Relaxed structures from a DFT study of RhCl(PF3)2 adsorbed on Rh(111) precovered with 3.8 NH per nm²

They can include metastable forms and reference structures, such as a clean host or a free molecule. Learned potentials proposed many of the starting structures, and made any amorphous part.

A slab (ClF6H6N6P2Rh101), relaxed in rev-vdW-DF2 with the first 50 atoms held:
122
Lattice="13.4753 0 0 -6.7377 11.67 0 0 0 25" pbc="T T F"
Rh 0 1.556 6
Rh 2.695 1.556 6
Rh 5.39 1.556 6
Rh 8.085 1.556 6
Rh 10.78 1.556 6
Rh -1.347 3.89 6
Rh 1.348 3.89 6
Rh 4.043 3.89 6
Rh 6.738 3.89 6
Rh 9.433 3.89 6
Rh -2.695 6.224 6
Rh 0 6.224 6
Rh 2.695 6.224 6
Rh 5.39 6.224 6
Rh 8.085 6.224 6
Rh -4.043 8.558 6
Rh -1.347 8.558 6
Rh 1.348 8.558 6
Rh 4.043 8.558 6
Rh 6.738 8.558 6
Rh -5.39 10.892 6
Rh -2.695 10.892 6
Rh 0 10.892 6
Rh 2.695 10.892 6
Rh 5.39 10.892 6
Rh 1.348 0.778 8.2
Rh 4.043 0.778 8.2
Rh 6.738 0.778 8.2
Rh 9.433 0.778 8.2
Rh 12.128 0.778 8.2
Rh 0 3.112 8.2
Rh 2.695 3.112 8.2
Rh 5.39 3.112 8.2
Rh 8.085 3.112 8.2
Rh 10.78 3.112 8.2
Rh -1.347 5.446 8.2
Rh 1.348 5.446 8.2
Rh 4.043 5.446 8.2
Rh 6.738 5.446 8.2
Rh 9.433 5.446 8.2
Rh -2.695 7.78 8.2
Rh 0 7.78 8.2
Rh 2.695 7.78 8.2
Rh 5.39 7.78 8.2
Rh 8.085 7.78 8.2
Rh -4.043 10.114 8.2
Rh -1.347 10.114 8.2
Rh 1.348 10.114 8.2
Rh 4.043 10.114 8.2
Rh 6.738 10.114 8.2
Rh 10.779 0 10.329
Rh 6.743 2.333 10.331
Rh 10.78 4.665 10.335
Rh 4.043 7.007 10.331
Rh 0.002 9.337 10.332
Rh 8.081 9.338 10.332
Rh 8.088 0.001 10.403
Rh 13.471 0.004 10.401
Rh 1.348 2.335 10.351
Rh 4.047 2.345 10.38
Rh 9.434 2.332 10.399
Rh 12.129 2.329 10.4
Rh -0.012 4.673 10.353
Rh 2.706 4.668 10.381
Rh 5.371 4.657 10.405
Rh 8.087 4.665 10.37
Rh -1.348 7.002 10.376
Rh 1.348 7.012 10.369
Rh 6.734 7.006 10.372
Rh 9.424 6.997 10.379
Rh -2.695 9.339 10.376
Rh 2.696 9.339 10.4
Rh 5.389 9.34 10.397
Rh -4.046 11.657 10.353
Rh -1.339 11.666 10.368
Rh 2.711 1.518 12.53
Rh 1.32 3.926 12.535
Rh 0.027 6.208 12.513
Rh 8.041 6.2 12.527
Rh -2.697 10.932 12.515
Rh 5.354 1.526 12.603
Rh 0.047 1.59 12.601
Rh 8.075 1.563 12.61
Rh 10.778 1.558 12.607
Rh -1.326 3.877 12.613
Rh 4.005 3.872 12.616
Rh 6.742 3.928 12.615
Rh 9.443 3.901 12.6
Rh 2.645 6.219 12.605
Rh 5.429 6.214 12.619
Rh -2.696 6.275 12.632
Rh -4 8.535 12.627
Rh -1.398 8.533 12.636
Rh 4.036 8.544 12.608
Rh 1.338 8.565 12.606
Rh 6.747 8.572 12.599
Rh -5.394 10.917 12.613
Rh -0.006 10.88 12.604
Rh 2.702 10.903 12.613
Rh 5.397 10.896 12.61
N 10.798 0.007 13.824
N 6.698 2.345 13.79
N -2.681 4.69 13.8
N 4.036 6.961 13.791
N -5.361 9.335 13.799
N -0.029 9.319 13.815
Rh 1.556 2.452 14.666
H 6.636 2.362 14.817
H -2.687 4.654 14.827
H 4.018 6.906 14.819
H -5.392 9.348 14.826
H -0.015 9.331 14.843
H 10.815 0.021 14.852
Cl 3.724 3.705 14.978
F -0.097 5.114 15.772
F -3.725 11.349 15.777
P 1.821 0.717 15.955
P 0.195 3.561 15.954
F -1.323 3.098 16.122
F -6.085 11.313 16.117
F 2.041 0.967 17.507
F 0.526 3.629 17.505

A slab (ClF6H6N6P2Rh101), relaxed in rev-vdW-DF2 with the first 50 atoms held:
122
Lattice="13.4753 0 0 -6.7377 11.67 0 0 0 25" pbc="T T F"
Rh 0 1.556 6
Rh 2.695 1.556 6
Rh 5.39 1.556 6
Rh 8.085 1.556 6
Rh 10.78 1.556 6
Rh -1.347 3.89 6
Rh 1.348 3.89 6
Rh 4.043 3.89 6
Rh 6.738 3.89 6
Rh 9.433 3.89 6
Rh -2.695 6.224 6
Rh 0 6.224 6
Rh 2.695 6.224 6
Rh 5.39 6.224 6
Rh 8.085 6.224 6
Rh -4.043 8.558 6
Rh -1.347 8.558 6
Rh 1.348 8.558 6
Rh 4.043 8.558 6
Rh 6.738 8.558 6
Rh -5.39 10.892 6
Rh -2.695 10.892 6
Rh 0 10.892 6
Rh 2.695 10.892 6
Rh 5.39 10.892 6
Rh 1.348 0.778 8.2
Rh 4.043 0.778 8.2
Rh 6.738 0.778 8.2
Rh 9.433 0.778 8.2
Rh 12.128 0.778 8.2
Rh 0 3.112 8.2
Rh 2.695 3.112 8.2
Rh 5.39 3.112 8.2
Rh 8.085 3.112 8.2
Rh 10.78 3.112 8.2
Rh -1.347 5.446 8.2
Rh 1.348 5.446 8.2
Rh 4.043 5.446 8.2
Rh 6.738 5.446 8.2
Rh 9.433 5.446 8.2
Rh -2.695 7.78 8.2
Rh 0 7.78 8.2
Rh 2.695 7.78 8.2
Rh 5.39 7.78 8.2
Rh 8.085 7.78 8.2
Rh -4.043 10.114 8.2
Rh -1.347 10.114 8.2
Rh 1.348 10.114 8.2
Rh 4.043 10.114 8.2
Rh 6.738 10.114 8.2
Rh 13.473 -0.001 10.329
Rh 9.433 2.336 10.331
Rh -0.001 4.666 10.332
Rh 6.739 7.004 10.334
Rh -2.698 9.338 10.334
Rh 2.692 9.338 10.348
Rh 8.087 0.003 10.381
Rh 10.791 0.011 10.379
Rh -1.345 2.336 10.389
Rh 1.343 2.333 10.381
Rh 4.043 2.329 10.355
Rh 6.74 2.333 10.364
Rh 2.695 4.674 10.376
Rh 5.392 4.673 10.368
Rh 8.073 4.662 10.395
Rh 10.777 4.664 10.379
Rh -1.36 6.995 10.376
Rh 1.351 6.988 10.36
Rh 4.046 7.015 10.374
Rh 9.425 7.003 10.381
Rh -5.389 9.336 10.391
Rh 5.392 9.336 10.399
Rh -0.006 9.352 10.378
Rh -4.044 11.666 10.382
Rh -1.332 11.659 10.409
Rh 2.687 1.557 12.535
Rh -2.731 6.206 12.53
Rh 2.739 6.223 12.52
Rh 1.32 8.527 12.533
Rh 2.71 10.87 12.522
Rh 5.393 1.545 12.631
Rh 8.095 1.543 12.602
Rh -0.011 1.554 12.605
Rh 10.783 1.572 12.591
Rh -1.326 3.904 12.601
Rh 1.395 3.861 12.615
Rh 4.017 3.913 12.634
Rh 6.703 3.88 12.605
Rh 9.427 3.934 12.629
Rh 8.115 6.208 12.632
Rh 0.01 6.272 12.621
Rh 5.357 6.256 12.618
Rh -1.302 8.537 12.604
Rh -4.033 8.576 12.608
Rh 3.998 8.582 12.593
Rh 6.736 8.551 12.595
Rh -5.394 10.89 12.605
Rh -2.706 10.943 12.611
Rh 0.03 10.935 12.622
Rh 5.358 10.881 12.616
N 9.434 2.346 13.802
N 5.357 3.108 13.842
N 0.043 4.69 13.791
N 6.738 6.994 13.81
N -2.65 9.352 13.784
N 6.729 11.662 13.806
Rh 2.491 9.399 14.674
H 9.44 2.3 14.829
H 0.045 4.699 14.82
H 6.718 7.018 14.837
H -2.607 9.374 14.811
H 6.726 11.653 14.834
H 5.364 3.111 14.869
Cl 0.397 10.778 14.971
F 2.683 6.204 15.537
F 10.934 0.296 15.901
P 2.061 7.633 15.871
P 3.897 10.401 15.999
F 0.561 7.144 16.073
F 5.417 9.927 16.094
F 2.465 7.627 17.407
F 3.615 10.383 17.561

A slab (ClF6H6N6P2Rh101), relaxed in rev-vdW-DF2 with the first 50 atoms held:
122
Lattice="13.4753 0 0 -6.7377 11.67 0 0 0 25" pbc="T T F"
Rh 0 1.556 6
Rh 2.695 1.556 6
Rh 5.39 1.556 6
Rh 8.085 1.556 6
Rh 10.78 1.556 6
Rh -1.347 3.89 6
Rh 1.348 3.89 6
Rh 4.043 3.89 6
Rh 6.738 3.89 6
Rh 9.433 3.89 6
Rh -2.695 6.224 6
Rh 0 6.224 6
Rh 2.695 6.224 6
Rh 5.39 6.224 6
Rh 8.085 6.224 6
Rh -4.043 8.558 6
Rh -1.347 8.558 6
Rh 1.348 8.558 6
Rh 4.043 8.558 6
Rh 6.738 8.558 6
Rh -5.39 10.892 6
Rh -2.695 10.892 6
Rh 0 10.892 6
Rh 2.695 10.892 6
Rh 5.39 10.892 6
Rh 1.348 0.778 8.2
Rh 4.043 0.778 8.2
Rh 6.738 0.778 8.2
Rh 9.433 0.778 8.2
Rh 12.128 0.778 8.2
Rh 0 3.112 8.2
Rh 2.695 3.112 8.2
Rh 5.39 3.112 8.2
Rh 8.085 3.112 8.2
Rh 10.78 3.112 8.2
Rh -1.347 5.446 8.2
Rh 1.348 5.446 8.2
Rh 4.043 5.446 8.2
Rh 6.738 5.446 8.2
Rh 9.433 5.446 8.2
Rh -2.695 7.78 8.2
Rh 0 7.78 8.2
Rh 2.695 7.78 8.2
Rh 5.39 7.78 8.2
Rh 8.085 7.78 8.2
Rh -4.043 10.114 8.2
Rh -1.347 10.114 8.2
Rh 1.348 10.114 8.2
Rh 4.043 10.114 8.2
Rh 6.738 10.114 8.2
Rh 1.352 2.332 10.349
Rh 6.74 2.335 10.332
Rh -0.009 4.67 10.345
Rh 4.047 7.007 10.334
Rh 0.002 9.337 10.331
Rh 8.081 9.335 10.332
Rh 4.04 11.666 10.331
Rh 8.089 0.005 10.405
Rh 13.472 0.001 10.393
Rh 4.047 2.345 10.381
Rh 9.421 2.33 10.394
Rh 12.128 2.321 10.38
Rh 2.709 4.67 10.377
Rh 5.372 4.663 10.405
Rh 8.077 4.665 10.364
Rh 10.778 4.665 10.356
Rh -1.351 7.005 10.379
Rh 1.346 7.014 10.376
Rh 6.739 7.009 10.394
Rh 9.427 7.006 10.368
Rh -2.694 9.34 10.376
Rh 2.697 9.337 10.399
Rh 5.392 9.333 10.404
Rh -4.048 11.657 10.354
Rh -1.339 11.665 10.366
Rh 2.705 1.519 12.533
Rh -1.317 3.868 12.531
Rh 1.325 3.936 12.525
Rh -0.021 6.183 12.52
Rh -2.699 10.931 12.516
Rh 5.352 1.518 12.602
Rh 0.044 1.589 12.59
Rh 8.077 1.569 12.606
Rh 10.781 1.617 12.614
Rh 3.999 3.874 12.617
Rh 6.702 3.899 12.619
Rh 9.48 3.894 12.615
Rh -2.683 6.249 12.633
Rh 2.641 6.218 12.601
Rh 5.438 6.208 12.618
Rh 8.066 6.184 12.632
Rh -1.401 8.524 12.625
Rh 4.033 8.548 12.61
Rh -4.008 8.576 12.624
Rh 1.337 8.561 12.607
Rh 6.754 8.565 12.6
Rh -5.404 10.927 12.614
Rh -0.009 10.875 12.606
Rh 2.705 10.908 12.609
Rh 5.391 10.908 12.606
N 10.793 0.045 13.808
N 6.696 2.324 13.796
N 9.451 5.442 13.844
N 4.037 6.962 13.785
N -0.036 9.311 13.811
N -5.372 9.354 13.805
Rh 1.528 2.483 14.657
H 10.806 0.051 14.836
H 6.626 2.338 14.823
H 4.012 6.915 14.812
H -0.026 9.314 14.838
H -5.384 9.366 14.833
H 9.464 5.43 14.871
Cl 3.721 3.688 14.978
F -1.38 3.791 15.578
P 0.192 3.741 15.836
F 0.433 5.307 15.916
F -3.888 11.349 15.851
P 1.69 0.762 15.982
F -6.256 11.399 16.11
F 0.091 3.487 17.401
F 1.866 1.019 17.538

A slab (ClF6H6N6P2Rh101), relaxed in rev-vdW-DF2 with the first 50 atoms held:
122
Lattice="13.4753 0 0 -6.7377 11.67 0 0 0 25" pbc="T T F"
Rh 0 1.556 6
Rh 2.695 1.556 6
Rh 5.39 1.556 6
Rh 8.085 1.556 6
Rh 10.78 1.556 6
Rh -1.347 3.89 6
Rh 1.348 3.89 6
Rh 4.043 3.89 6
Rh 6.738 3.89 6
Rh 9.433 3.89 6
Rh -2.695 6.224 6
Rh 0 6.224 6
Rh 2.695 6.224 6
Rh 5.39 6.224 6
Rh 8.085 6.224 6
Rh -4.043 8.558 6
Rh -1.347 8.558 6
Rh 1.348 8.558 6
Rh 4.043 8.558 6
Rh 6.738 8.558 6
Rh -5.39 10.892 6
Rh -2.695 10.892 6
Rh 0 10.892 6
Rh 2.695 10.892 6
Rh 5.39 10.892 6
Rh 1.348 0.778 8.2
Rh 4.043 0.778 8.2
Rh 6.738 0.778 8.2
Rh 9.433 0.778 8.2
Rh 12.128 0.778 8.2
Rh 0 3.112 8.2
Rh 2.695 3.112 8.2
Rh 5.39 3.112 8.2
Rh 8.085 3.112 8.2
Rh 10.78 3.112 8.2
Rh -1.347 5.446 8.2
Rh 1.348 5.446 8.2
Rh 4.043 5.446 8.2
Rh 6.738 5.446 8.2
Rh 9.433 5.446 8.2
Rh -2.695 7.78 8.2
Rh 0 7.78 8.2
Rh 2.695 7.78 8.2
Rh 5.39 7.78 8.2
Rh 8.085 7.78 8.2
Rh -4.043 10.114 8.2
Rh -1.347 10.114 8.2
Rh 1.348 10.114 8.2
Rh 4.043 10.114 8.2
Rh 6.738 10.114 8.2
Rh 8.088 0.003 10.324
Rh 12.121 2.336 10.324
Rh 8.081 4.669 10.334
Rh 4.047 7.003 10.338
Rh -2.698 9.342 10.33
Rh 5.389 9.337 10.342
Rh 2.689 0.002 10.358
Rh 5.397 0.015 10.404
Rh 10.775 -0.001 10.391
Rh 13.463 0.005 10.373
Rh 4.047 2.34 10.356
Rh 6.738 2.331 10.398
Rh 9.431 2.338 10.393
Rh 1.34 2.353 10.382
Rh 0.012 4.652 10.4
Rh 2.695 4.673 10.39
Rh 5.402 4.68 10.365
Rh 10.773 4.665 10.374
Rh -1.352 7 10.368
Rh 1.35 7.01 10.358
Rh 6.727 7.005 10.387
Rh 9.43 7 10.376
Rh -5.391 9.34 10.37
Rh -0.002 9.345 10.371
Rh 2.709 9.333 10.41
Rh 2.662 1.511 12.507
Rh 4.031 3.868 12.524
Rh -2.671 6.213 12.513
Rh -0.021 6.248 12.537
Rh 1.302 8.543 12.522
Rh -5.399 10.934 12.507
Rh 0.015 1.55 12.604
Rh 5.365 1.577 12.631
Rh 8.086 1.551 12.588
Rh 10.783 1.578 12.596
Rh -1.372 3.932 12.615
Rh 6.692 3.891 12.605
Rh 9.406 3.904 12.601
Rh 2.658 6.24 12.588
Rh 5.366 6.207 12.587
Rh 8.073 6.28 12.635
Rh -4.077 8.541 12.638
Rh -1.328 8.558 12.613
Rh 6.794 8.556 12.629
Rh -2.706 10.915 12.596
Rh -0.002 10.893 12.594
Rh 2.692 10.901 12.614
Rh 5.378 10.891 12.578
Rh 1.371 3.916 12.827
Rh 4.018 8.584 12.777
N 8.069 0.001 13.817
N -1.337 2.353 13.794
N 8.056 4.689 13.801
N 4.005 6.891 13.836
N -2.698 9.344 13.797
N 5.509 9.413 13.848
Rh 3.007 2.767 14.704
H 8.031 0.022 14.845
H -1.303 2.357 14.822
H 8.038 4.653 14.828
H -2.678 9.38 14.824
H 4.001 6.799 14.861
H 5.562 9.459 14.874
Cl 5.233 1.891 15.009
P 1.338 4.482 14.976
F 0.434 5.854 15.056
F 0.566 0.904 15.932
F 0.367 3.775 16.042
F 2.414 5.152 15.987
P 2.091 1.331 16.051
F -4.042 11.534 16.062
F 2.1 1.56 17.621

A slab (ClF6H6N6P2Rh101), relaxed in rev-vdW-DF2 with the first 50 atoms held:
122
Lattice="13.4753 0 0 -6.7377 11.67 0 0 0 27.5" pbc="T T F"
Rh 0 1.556 6
Rh 2.695 1.556 6
Rh 5.39 1.556 6
Rh 8.085 1.556 6
Rh 10.78 1.556 6
Rh -1.347 3.89 6
Rh 1.348 3.89 6
Rh 4.043 3.89 6
Rh 6.738 3.89 6
Rh 9.433 3.89 6
Rh -2.695 6.224 6
Rh 0 6.224 6
Rh 2.695 6.224 6
Rh 5.39 6.224 6
Rh 8.085 6.224 6
Rh -4.043 8.558 6
Rh -1.347 8.558 6
Rh 1.348 8.558 6
Rh 4.043 8.558 6
Rh 6.738 8.558 6
Rh -5.39 10.892 6
Rh -2.695 10.892 6
Rh 0 10.892 6
Rh 2.695 10.892 6
Rh 5.39 10.892 6
Rh 1.348 0.778 8.2
Rh 4.043 0.778 8.2
Rh 6.738 0.778 8.2
Rh 9.433 0.778 8.2
Rh 12.128 0.778 8.2
Rh 0 3.112 8.2
Rh 2.695 3.112 8.2
Rh 5.39 3.112 8.2
Rh 8.085 3.112 8.2
Rh 10.78 3.112 8.2
Rh -1.347 5.446 8.2
Rh 1.348 5.446 8.2
Rh 4.043 5.446 8.2
Rh 6.738 5.446 8.2
Rh 9.433 5.446 8.2
Rh -2.695 7.78 8.2
Rh 0 7.78 8.2
Rh 2.695 7.78 8.2
Rh 5.39 7.78 8.2
Rh 8.085 7.78 8.2
Rh -4.043 10.114 8.2
Rh -1.347 10.114 8.2
Rh 1.348 10.114 8.2
Rh 4.043 10.114 8.2
Rh 6.738 10.114 8.2
Rh 10.776 0.003 10.332
Rh 6.741 2.332 10.327
Rh 10.773 4.667 10.333
Rh 6.741 7.001 10.337
Rh -0.003 9.343 10.333
Rh -4.04 11.668 10.335
Rh -0.001 0.005 10.375
Rh 5.391 0.001 10.4
Rh 8.084 0.003 10.401
Rh 1.346 2.324 10.357
Rh 4.051 2.328 10.383
Rh 9.431 2.334 10.403
Rh 12.116 2.332 10.375
Rh -0.009 4.67 10.361
Rh 2.699 4.666 10.352
Rh 5.4 4.663 10.382
Rh 8.085 4.667 10.401
Rh -1.347 7.001 10.38
Rh 1.341 7.008 10.36
Rh 4.05 7.009 10.358
Rh 9.427 6.998 10.376
Rh -5.384 9.333 10.38
Rh -2.694 9.342 10.375
Rh 2.691 9.346 10.375
Rh 5.385 9.335 10.375
Rh 0.007 1.602 12.516
Rh 1.342 3.889 12.533
Rh 3.999 3.916 12.535
Rh 0.034 6.204 12.507
Rh 2.692 6.229 12.534
Rh -4.006 8.538 12.526
Rh 4.007 8.529 12.52
Rh 10.779 1.543 12.614
Rh 2.692 1.608 12.623
Rh 5.388 1.562 12.606
Rh 8.083 1.557 12.613
Rh -1.301 3.868 12.623
Rh 6.731 3.889 12.606
Rh 9.451 3.907 12.606
Rh 5.341 6.2 12.622
Rh 8.062 6.23 12.612
Rh -2.701 6.269 12.631
Rh -1.388 8.541 12.631
Rh 1.39 8.527 12.622
Rh 6.73 8.608 12.625
Rh -5.433 10.877 12.63
Rh -2.71 10.909 12.603
Rh -0.004 10.867 12.605
Rh 2.702 10.897 12.605
Rh 5.438 10.865 12.622
N 2.664 0.023 13.803
N 6.732 2.337 13.822
N -2.649 4.683 13.803
N 6.695 7.026 13.794
N 0.012 9.288 13.803
N 4.08 11.639 13.811
H 2.673 0.034 14.83
H 6.728 2.342 14.849
H -2.644 4.677 14.83
H 6.646 7.081 14.822
H 0.026 9.284 14.83
H 4.092 11.599 14.839
Cl 5.546 9.17 16.24
F 3.14 7.551 18.438
Rh 5.979 8.913 18.448
P 4.404 7.841 19.325
F 4.659 6.38 19.854
P 7.008 9.015 20.325
F -5 9.602 20.273
F 3.671 8.403 20.601
F 7.314 7.714 21.164
F 6.458 9.893 21.514
